Relaxed crystal structures

Li4Zn3Al (P-4m2), relaxed in r2SCAN:
{"group": "P-4m2", "cell": {"a": 4.343, "c": 6.141}, "sites": [["Li", "1a", 0, 0, 0], ["Li", "1c", 0.5, 0.5, 0.5], ["Li", "2g", 0, 0.5, 0.2387], ["Zn", "1b", 0.5, 0.5, 0], ["Zn", "2g", 0, 0.5, 0.7498], ["Al", "1d", 0, 0, 0.5]]}

Pd2ZnAl (Fm-3m), relaxed in r2SCAN:
{"group": "Fm-3m", "cell": {"a": 6.081}, "sites": [["Pd", "8c", 0.25, 0.25, 0.25], ["Zn", "4a", 0, 0, 0], ["Al", "4b", 0.5, 0.5, 0.5]]}

Cu4Zn3Al (Im-3m), relaxed in r2SCAN:
{"group": "Im-3m", "cell": {"a": 5.853}, "sites": [["Cu", "8c", 0.25, 0.25, 0.25], ["Zn", "6b", 0, 0.5, 0.5], ["Al", "2a", 0, 0, 0]]}

Cu6Zn2Al (Immm), relaxed in r2SCAN:
{"group": "Immm", "cell": {"a": 7.969, "b": 7.842, "c": 3.504}, "sites": [["Al", "2a", 0, 0, 0], ["Zn", "4e", 0.3356, 0, 0], ["Cu", "4g", 0, 0.3308, 0], ["Cu", "8n", 0.3333, 0.3331, 0]]}

Cu7Zn2Al (Cmmm), relaxed in r2SCAN:
{"group": "Cmmm", "cell": {"a": 3.657, "b": 18.106, "c": 3.645}, "sites": [["Al", "2a", 0, 0, 0], ["Cu", "2c", 0.5, 0, 0.5], ["Cu", "4i", 0, 0.4012, 0], ["Cu", "4j", 0, 0.0995, 0.5], ["Zn", "4i", 0, 0.1981, 0], ["Cu", "4j", 0, 0.3009, 0.5]]}

Ni4Zn3Al (I4/mmm), relaxed in r2SCAN:
{"group": "I4/mmm", "cell": {"a": 5.355, "c": 6.483}, "sites": [["Ni", "8f", 0.25, 0.25, 0.25], ["Al", "2a", 0, 0, 0], ["Zn", "2b", 0, 0, 0.5], ["Zn", "4c", 0, 0.5, 0]]}

HfZnAl2 (P4/mmm), relaxed in PBEsol:
{"group": "P4/mmm", "cell": {"a": 4.028, "c": 3.983}, "sites": [["Hf", "1a", 0, 0, 0], ["Zn", "1c", 0.5, 0.5, 0], ["Al", "2e", 0, 0.5, 0.5]]}

Cu6Zn2Al (Cmmm), relaxed in r2SCAN:
{"group": "Cmmm", "cell": {"a": 3.667, "b": 33.432, "c": 3.563}, "sites": [["Cu", "2a", 0, 0, 0], ["Cu", "2c", 0.5, 0, 0.5], ["Al", "4i", 0, 0.4448, 0], ["Cu", "4j", 0, 0.0549, 0.5], ["Cu", "4i", 0, 0.1096, 0], ["Cu", "4j", 0, 0.3901, 0.5], ["Zn", "4i", 0, 0.3358, 0], ["Cu", "4j", 0, 0.1652, 0.5], ["Zn", "4i", 0, 0.2214, 0], ["Cu", "4j", 0, 0.2782, 0.5]]}

Cu6Zn2Al (P-3m1), relaxed in r2SCAN:
{"group": "P-3m1", "cell": {"a": 4.095, "c": 15.047}, "sites": [["Cu", "1a", 0, 0, 0], ["Cu", "2d", "1/3", "2/3", 0.0546], ["Al", "2d", "1/3", "2/3", 0.889], ["Cu", "2c", 0, 0, 0.1659], ["Cu", "2d", "1/3", "2/3", 0.2196], ["Cu", "2d", "1/3", "2/3", 0.7233], ["Zn", "2c", 0, 0, 0.3307], ["Cu", "2d", "1/3", "2/3", 0.3863], ["Zn", "2d", "1/3", "2/3", 0.5551], ["Cu", "1b", 0, 0, 0.5]]}

Cu7Zn2Al (Amm2), relaxed in r2SCAN:
{"group": "Amm2", "cell": {"a": 4.198, "b": 12.85, "c": 4.459}, "sites": [["Al", "2a", 0, 0, 0], ["Cu", "4d", 0, 0.2005, -0.0036], ["Cu", "4d", 0, 0.4005, 0.0016], ["Cu", "2b", 0.5, 0, 0.3344], ["Zn", "4e", 0.5, 0.1979, 0.3321], ["Cu", "4e", 0.5, 0.4011, 0.3318]]}

Cu7Zn2Al (Cmmm), relaxed in r2SCAN:
{"group": "Cmmm", "cell": {"a": 3.643, "b": 18.439, "c": 3.596}, "sites": [["Al", "2a", 0, 0, 0], ["Cu", "2c", 0.5, 0, 0.5], ["Cu", "4i", 0, 0.4001, 0], ["Cu", "4j", 0, 0.0983, 0.5], ["Cu", "4i", 0, 0.2004, 0], ["Zn", "4j", 0, 0.3032, 0.5]]}
